Relaxed structures: CdSe/MgTe on Zn0.5Cd0.5Te(001)

Each layer is strained to the substrate's lattice, and an alloy is one quasirandom cell.

A superlattice of the two layers (Cd6Mg6Se6Te6), relaxed in r2SCAN:
24
Lattice="4.4597 0 0 0 4.4597 0 0 0 37.3019" pbc="T T T"
Cd 0 0 0.691
Se 2.23 0 2.167
Cd 2.23 2.23 3.629
Se 0 2.23 5.09
Cd 0 0 6.548
Se 2.23 0 8.01
Cd 2.23 2.23 9.469
Se 0 2.23 10.931
Cd 0 0 12.391
Se 2.23 0 13.855
Cd 2.23 2.23 15.318
Se 0 2.23 16.797
Mg 0 0 18.13
Te 2.23 0 19.773
Mg 2.23 2.23 21.421
Te 0 2.23 23.077
Mg 0 0 24.729
Te 2.23 0 26.384
Mg 2.23 2.23 28.036
Te 0 2.23 29.69
Mg 0 0 31.34
Te 2.23 0 32.994
Mg 2.23 2.23 34.644
Te 0 2.23 36.281
